Relaxed crystal structures

PdZrF8 (P4/mmm), relaxed in r2SCAN+rVV10:
{"group": "P4/mmm", "cell": {"a": 3.511, "c": 10.315}, "sites": [["Pd", "1a", 0, 0, 0], ["Zr", "1b", 0, 0, 0.5], ["F", "4i", 0, 0.5, 0.1117], ["F", "4i", 0, 0.5, 0.3866]]}

PdZrF8 (C2/c), relaxed in r2SCAN+rVV10:
{"group": "C2/c", "cell": {"a": 6.472, "b": 14.299, "c": 6.762, "beta": 118.24}, "sites": [["Zr", "4e", 0, 0.024, 0.75], ["Pd", "4e", 0.5, 0.1298, 0.25], ["F", "8f", 0.256, 0.1276, 0.939], ["F", "8f", 0.3288, 0.0311, 0.3199], ["F", "8f", 0.3383, 0.219, 0.3196], ["F", "8f", 0.9188, 0.0759, 1.0013]]}

PdZrF8 (P21), relaxed in r2SCAN+rVV10:
{"group": "P2_1", "cell": {"a": 6.186, "b": 5.158, "c": 9.722, "beta": 107.87}, "sites": [["Zr", "2a", 0.776, 0.75, 0.0412], ["Pd", "2a", 0.1046, 0.2481, 0.3156], ["F", "2a", 0.833, 0.0614, 0.1732], ["F", "2a", 0.9243, 0.5766, 0.2318], ["F", "2a", 0.2903, 0.2973, 0.1741], ["F", "2a", 0.2548, 0.9385, 0.3697], ["F", "2a", 0.3374, 0.426, 0.4441], ["F", "2a", 0.9424, 0.2144, 0.4443], ["F", "2a", 0.0761, -0.0919, 0.0231], ["F", "2a", 0.4719, -0.0349, 0.9833]]}

PdZrF8 (P42/m), relaxed in r2SCAN+rVV10:
{"group": "P4_2/m", "cell": {"a": 6.697, "c": 7.159}, "sites": [["Zr", "2e", 0, 0, 0.25], ["Pd", "2c", 0, 0.5, 0], ["F", "8k", 0.0489, 0.303, 0.1898], ["F", "4j", 0.1692, 0.9764, 0], ["F", "4j", 0.2735, 0.5691, 0]]}

ZrF4 (I41/amd), relaxed in r2SCAN+rVV10:
{"group": "I4_1/amd", "origin": 2, "cell": {"a": 6.522, "c": 5.594}, "sites": [["Zr", "4a", 0, 0.75, 0.125], ["F", "16h", 0, 0.06, 0.1953]]}

PdZrF8 (Pmn21), relaxed in r2SCAN+rVV10:
{"group": "Pmn2_1", "cell": {"a": 6.555, "b": 26.209, "c": 5.628}, "sites": [["Pd", "2a", 0, 0.0637, 0.8864], ["Pd", "2a", 0, 0.8096, 0.877], ["Pd", "2a", 0, 0.1893, 0.6402], ["Pd", "2a", 0, 0.938, 0.6432], ["Zr", "2a", 0, 0.3135, -0.0084], ["Zr", "2a", 0, 0.5614, -0.0115], ["Zr", "2a", 0, 0.4367, 0.7345], ["Zr", "2a", 0, 0.6827, 0.7212], ["F", "2a", 0, 0.0117, 0.6236], ["F", "2a", 0, 0.1149, 0.6195], ["F", "2a", 0, 0.0129, 0.1134], ["F", "2a", 0, 0.115, 0.111], ["F", "2a", 0, 0.8641, 0.635], ["F", "2a", 0, 0.8582, 0.1158], ["F", "2a", 0, 0.7601, 0.6138], ["F", "2a", 0, 0.7457, 0.0412], ["F", "2a", 0, 0.2625, 0.662], ["F", "2a", 0, 0.2466, 0.1144], ["F", "2a", 0, 0.3598, 0.6639], ["F", "2a", 0, 0.392, 0.0526], ["F", "2a", 0, 0.514, 0.6684], ["F", "2a", 0, 0.6068, 0.6616], ["F", "2a", 0, 0.4851, 0.0572], ["F", "2a", 0, 0.6403, 0.0483], ["F", "4b", 0.2056, 0.1896, 0.3732], ["F", "4b", 0.2125, 0.1872, 0.8543], ["F", "4b", 0.2043, 0.9366, 0.3759], ["F", "4b", 0.2034, 0.9382, 0.8693], ["F", "4b", 0.1914, 0.4373, 0.4168], ["F", "4b", 0.31, 0.4378, 0.8045], ["F", "4b", 0.1908, 0.6838, 0.4107], ["F", "4b", 0.3003, 0.6809, 0.8091]]}

PdZrF8 (P21/c), relaxed in r2SCAN+rVV10:
{"group": "P2_1/c", "cell": {"a": 5.412, "b": 18.588, "c": 5.429, "beta": 120.83}, "sites": [["Zr", "4e", 0.6626, 0.0452, 0.3329], ["Pd", "4e", -0.0031, 0.1879, 0.0014], ["F", "4e", 0.0808, 0.043, 0.6765], ["F", "4e", 0.3108, 0.0392, 0.3871], ["F", "4e", 0.6131, 0.0412, 0.9304], ["F", "4e", 0.7601, 0.1319, 0.6611], ["F", "4e", 0.3622, 0.1344, 0.1194], ["F", "4e", 0.9071, 0.1372, 0.2524], ["F", "4e", 0.1759, 0.2554, 0.3201], ["F", "4e", 0.6686, 0.2421, 0.879]]}

PdZrF8 (Cm), relaxed in r2SCAN+rVV10:
{"group": "Cm", "cell": {"a": 8.648, "b": 6.541, "c": 34.432, "beta": 95.88}, "sites": [["Pd", "2a", 0.8641, 0, 0.0453], ["Pd", "2a", 0.4831, 0, 0.1716], ["Pd", "2a", 0.1064, 0, 0.2975], ["Pd", "2a", 0.7345, 0, 0.4228], ["Pd", "2a", 0.2669, 0, 0.0772], ["Pd", "2a", 0.8893, 0, 0.2033], ["Pd", "2a", 0.5127, 0, 0.3293], ["Pd", "2a", 0.1442, 0, 0.4583], ["Zr", "2a", 0.3918, 0, 0.5412], ["Zr", "2a", 0.0182, 0, 0.6644], ["Zr", "2a", 0.6442, 0, 0.788], ["Zr", "2a", 0.2709, 0, 0.9125], ["Zr", "2a", 0.7972, 0, 0.571], ["Zr", "2a", 0.4235, 0, 0.6949], ["Zr", "2a", 0.0494, 0, 0.8187], ["Zr", "2a", 0.6801, 0, 0.9396], ["F", "4b", 0.7611, 0.2039, 0.0782], ["F", "4b", 0.3842, 0.2044, 0.205], ["F", "4b", 0.0081, 0.2042, 0.3311], ["F", "4b", 0.6394, 0.2013, 0.4578], ["F", "4b", 0.9544, 0.2091, 0.0201], ["F", "4b", 0.5676, 0.2048, 0.1436], ["F", "4b", 0.191, 0.2051, 0.2696], ["F", "4b", 0.8249, 0.2037, 0.3956], ["F", "2a", 0.0413, 0, 0.0854], ["F", "2a", 0.6621, 0, 0.2105], ["F", "2a", 0.2855, 0, 0.3364], ["F", "2a", 0.9158, 0, 0.4602], ["F", "2a", 0.2947, 0, 0.1362], ["F", "2a", 0.9176, 0, 0.2622], ["F", "2a", 0.5426, 0, 0.3881], ["F", "2a", 0.1612, 0, 0.5162], ["F", "2a", 0.2254, 0, 0.0238], ["F", "2a", 0.8459, 0, 0.1498], ["F", "2a", 0.4696, 0, 0.2758], ["F", "2a", 0.1236, 0, 0.4044], ["F", "2a", 0.4791, 0, 0.0751], ["F", "2a", 0.1015, 0, 0.2011], ["F", "2a", 0.7252, 0, 0.3274], ["F", "2a", 0.3694, 0, 0.4736], ["F", "4b", 0.2776, 0.1902, 0.5806], ["F", "4b", 0.8957, 0.1891, 0.7023], ["F", "4b", 0.5222, 0.1888, 0.8261], ["F", "4b", 0.1655, 0.1915, 0.9528], ["F", "4b", 0.4031, 0.307, 0.5283], ["F", "4b", 0.0379, 0.3075, 0.6532], ["F", "4b", 0.6627, 0.3073, 0.7768], ["F", "4b", 0.2681, 0.3012, 0.8959], ["F", "2a", 0.5598, 0, 0.5869], ["F", "2a", 0.183, 0, 0.7106], ["F", "2a", 0.8107, 0, 0.834], ["F", "2a", 0.4461, 0, 0.9593], ["F", "2a", 0.798, 0, 0.6325], ["F", "2a", 0.4226, 0, 0.7561], ["F", "2a", 0.0488, 0, 0.8811], ["F", "2a", 0.6883, 0, 0.0072], ["F", "2a", 0.6198, 0, 0.5231], ["F", "2a", 0.251, 0, 0.6473], ["F", "2a", 0.8777, 0, 0.7708], ["F", "2a", 0.4959, 0, 0.8941], ["F", "2a", 0.0158, 0, 0.5973], ["F", "2a", 0.6416, 0, 0.7219], ["F", "2a", 0.2659, 0, 0.845], ["F", "2a", 0.8958, 0, 0.9566]]}

PdZrF8 (Cccm), relaxed in r2SCAN+rVV10:
{"group": "Cccm", "cell": {"a": 6.56, "b": 25.01, "c": 7.475}, "sites": [["Pd", "8h", 0, 0.1505, 0.25], ["Zr", "8l", 0.2457, 0.0308, 0], ["F", "8g", 0.2745, 0, 0.25], ["F", "8l", 0.0402, 0.5479, 0], ["F", "8l", 0.0705, 0.9574, 0], ["F", "8l", 0.1063, 0.8493, 0], ["F", "16m", 0.1917, 0.2013, 0.193], ["F", "16m", 0.2079, 0.0954, 0.1771]]}

PdZrF8 (Pc), relaxed in r2SCAN+rVV10:
{"group": "Pc", "cell": {"a": 5.6, "b": 36.718, "c": 5.468, "beta": 121.33}, "sites": [["Pd", "2a", 0.0713, 0.031, 0.508], ["Pd", "2a", 0.5704, 0.0934, 0.0091], ["Pd", "2a", 0.5677, 0.1555, 0.5076], ["Pd", "2a", 0.07, 0.218, 0], ["Zr", "2a", -0.0124, 0.2828, 0.4689], ["Zr", "2a", 0.4912, 0.3444, -0.0303], ["Zr", "2a", 0.4928, 0.4066, 0.4702], ["Zr", "2a", -0.0073, 0.469, -0.0294], ["F", "2a", 0.4221, 0.061, 0.6826], ["F", "2a", 0.2485, 0.0016, 0.3342], ["F", "2a", 0.9308, 0.0602, 0.679], ["F", "2a", 0.7583, 0.0017, 0.3348], ["F", "2a", 0.747, 0.1234, 0.8373], ["F", "2a", 0.9218, 0.0636, 0.1825], ["F", "2a", 0.2572, 0.1227, 0.8379], ["F", "2a", 0.4303, 0.064, 0.1788], ["F", "2a", 0.9226, 0.1849, 0.6778], ["F", "2a", 0.7463, 0.1256, 0.3378], ["F", "2a", 0.4262, 0.1858, 0.6717], ["F", "2a", 0.2556, 0.126, 0.3401], ["F", "2a", 0.2306, 0.2489, 0.8233], ["F", "2a", 0.4105, 0.1868, 0.1743], ["F", "2a", 0.7678, 0.25, 0.8136], ["F", "2a", 0.9237, 0.1883, 0.1626], ["F", "2a", 0.412, 0.3061, 0.661], ["F", "2a", 0.2132, 0.2526, 0.3122], ["F", "2a", 0.0823, 0.3201, 0.7898], ["F", "2a", 0.7383, 0.2435, 0.3121], ["F", "2a", 0.7183, 0.3683, 0.7826], ["F", "2a", 0.9016, 0.3192, 0.1502], ["F", "2a", 0.2655, 0.3826, 0.6582], ["F", "2a", 0.5873, 0.3092, 0.3057], ["F", "2a", 0.9083, 0.4303, 0.662], ["F", "2a", 0.7173, 0.383, 0.2789], ["F", "2a", 0.5775, 0.4451, 0.7799], ["F", "2a", 0.2638, 0.3688, 0.1564], ["F", "2a", 0.2178, 0.4925, 0.7812], ["F", "2a", 0.4086, 0.4453, 0.1624], ["F", "2a", 0.7667, 0.5073, 0.6586], ["F", "2a", 0.0783, 0.4305, 0.2812]]}

PdZrF8 (Pc), relaxed in r2SCAN+rVV10:
{"group": "Pn", "cell": {"a": 5.529, "b": 9.291, "c": 5.608, "beta": 122.13}, "sites": [["Pd", "2a", 0.07, 0.1252, 0], ["Zr", "2a", 0.9934, 0.3795, 0.4716], ["F", "2a", 0.2332, 0.2454, 0.8247], ["F", "2a", 0.4184, 0.0007, 0.1766], ["F", "2a", 0.7606, 0.2504, 0.8146], ["F", "2a", 0.9173, 0.0056, 0.1504], ["F", "2a", 0.4195, 0.4774, 0.6617], ["F", "2a", 0.2158, 0.2593, 0.3132], ["F", "2a", 0.0844, 0.5168, 0.8006], ["F", "2a", 0.7396, 0.2239, 0.3157]]}

PdZrF8 (Pca21), relaxed in r2SCAN+rVV10:
{"group": "Pca2_1", "cell": {"a": 16.624, "b": 5.627, "c": 5.512}, "sites": [["Zr", "4a", 0.0383, 0.7549, 0], ["Pd", "4a", 0.1808, 0.0987, 0.2896], ["F", "4a", 0.9898, 0.0276, 0.2174], ["F", "4a", 0.002, 0.5071, 0.2491], ["F", "4a", 0.1193, 0.7965, 0.2956], ["F", "4a", 0.136, 0.6835, 0.8455], ["F", "4a", 0.1003, 0.242, 0.4893], ["F", "4a", 0.1198, 0.159, 0.0085], ["F", "4a", 0.264, 0.9668, 0.0814], ["F", "4a", 0.2356, 0.3843, 0.2809]]}

PdZrF8 (P21/c), relaxed in r2SCAN+rVV10:
{"group": "P2_1/n", "cell": {"a": 5.54, "b": 5.509, "c": 33.147, "beta": 91.17}, "sites": [["Zr", "4e", 0.3394, 0.6649, 0.0786], ["Zr", "4e", 0.8414, 0.1519, 0.0391], ["Pd", "4e", 0.638, 0.0021, 0.1495], ["Pd", "4e", 0.1488, 0.009, 0.2182], ["F", "4e", 0.5499, 0.939, 0.0516], ["F", "4e", 0.0493, 0.8844, 0.0666], ["F", "4e", 0.5723, 0.4057, 0.0586], ["F", "4e", 0.0717, 0.4056, 0.0619], ["F", "4e", 0.8384, 0.8625, -0.0036], ["F", "4e", 0.7261, 0.3309, 0.9894], ["F", "4e", 0.65, 0.7001, 0.1171], ["F", "4e", 0.2062, 0.5898, 0.1288], ["F", "4e", 0.8264, 0.1573, 0.1093], ["F", "4e", 0.3564, 0.0596, 0.118], ["F", "4e", 0.4342, 0.8598, 0.1901], ["F", "4e", 0.6266, 0.2924, 0.1775], ["F", "4e", 0.9264, 0.8668, 0.1786], ["F", "4e", 0.1409, 0.2925, 0.1888], ["F", "4e", 0.1302, 0.671, 0.2444], ["F", "4e", 0.8868, 0.1114, 0.2472]]}

PdZrF8 (P-1), relaxed in r2SCAN+rVV10:
{"group": "P-1", "cell": {"a": 5.567, "b": 5.465, "c": 33.351, "alpha": 86.07, "beta": 86.41, "gamma": 89.74}, "sites": [["Zr", "2i", 0.754, 0.3873, 0.1948], ["Zr", "2i", 0.277, 0.8914, 0.1551], ["Zr", "2i", 0.6412, 0.6255, 0.0775], ["Zr", "2i", 0.1546, 0.1307, 0.0387], ["Pd", "2i", 0.013, 0.6923, 0.2656], ["Pd", "2i", 0.4917, 0.6747, 0.3342], ["Pd", "2i", 0.6889, 0.146, 0.3965], ["Pd", "2i", 0.1545, 0.1136, 0.4644], ["F", "2i", 0.9841, 0.6674, 0.1671], ["F", "2i", 0.9385, 0.8538, 0.0675], ["F", "2i", 0.469, 0.6123, 0.1828], ["F", "2i", 0.4437, 0.9028, 0.0485], ["F", "2i", 0.9957, 0.1332, 0.1743], ["F", "2i", 0.9362, 0.3888, 0.0622], ["F", "2i", 0.4927, 0.1331, 0.179], ["F", "2i", 0.4383, 0.3679, 0.0542], ["F", "2i", 0.2997, 0.6242, 0.1115], ["F", "2i", 0.6163, 0.8946, 0.1203], ["F", "2i", 0.1992, 0.1003, 0.1054], ["F", "2i", 0.717, 0.4186, 0.1277], ["F", "2i", 0.1619, 0.8647, 0.995], ["F", "2i", 0.2617, 0.3415, 0.9886], ["F", "2i", 0.045, 0.4021, 0.2331], ["F", "2i", 0.5957, 0.2928, 0.2449], ["F", "2i", 0.2247, 0.8646, 0.2262], ["F", "2i", 0.7543, 0.765, 0.2327], ["F", "2i", 0.7812, 0.5317, 0.3046], ["F", "2i", 0.9834, 0.9721, 0.2938], ["F", "2i", 0.2773, 0.5434, 0.2969], ["F", "2i", 0.4923, 0.9695, 0.304], ["F", "2i", 0.4685, 0.3283, 0.3626], ["F", "2i", 0.2276, 0.7752, 0.3652], ["F", "2i", 0.7063, 0.8201, 0.3693], ["F", "2i", 0.9497, 0.264, 0.3641], ["F", "2i", 0.4142, 0.9863, 0.4306], ["F", "2i", 0.1754, 0.4111, 0.4347], ["F", "2i", 0.9134, 0.9683, 0.4301], ["F", "2i", 0.6914, 0.415, 0.4269], ["F", "2i", 0.1124, 0.794, 0.4992], ["F", "2i", 0.3694, 0.2247, 0.4992]]}

PdZrF8 (P-1), relaxed in r2SCAN+rVV10:
{"group": "P-1", "cell": {"a": 5.502, "b": 5.61, "c": 16.986, "alpha": 83.85, "beta": 86.69, "gamma": 89.49}, "sites": [["Pd", "2i", 0.1073, 0.441, 0.2089], ["Pd", "2i", 0.3751, 0.5823, 0.9242], ["Zr", "2i", 0.1349, 0.8084, 0.5767], ["Zr", "2i", 0.3711, 0.7215, 0.3475], ["F", "2i", 0.0872, 0.4859, 0.3998], ["F", "2i", 0.0994, 0.7358, 0.2617], ["F", "2i", 0.1292, 0.7195, 0.9834], ["F", "2i", 0.1325, 0.6952, 0.7138], ["F", "2i", 0.1275, 0.1579, 0.1619], ["F", "2i", 0.1362, 0.1548, 0.5085], ["F", "2i", 0.131, 1.0031, 0.3648], ["F", "2i", 0.1431, 0.4306, 0.8633], ["F", "2i", 0.3329, 0.7472, 0.4767], ["F", "2i", 0.3532, 0.5867, 0.1318], ["F", "2i", 0.3566, 0.3691, 0.2802], ["F", "2i", 0.3818, 0.8473, 0.8502], ["F", "2i", 0.3871, 0.525, 0.6061], ["F", "2i", 0.3878, 0.2982, 0.0094], ["F", "2i", 0.397, -0.0005, 0.6217], ["F", "2i", 0.4199, 0.2144, 0.7441]]}
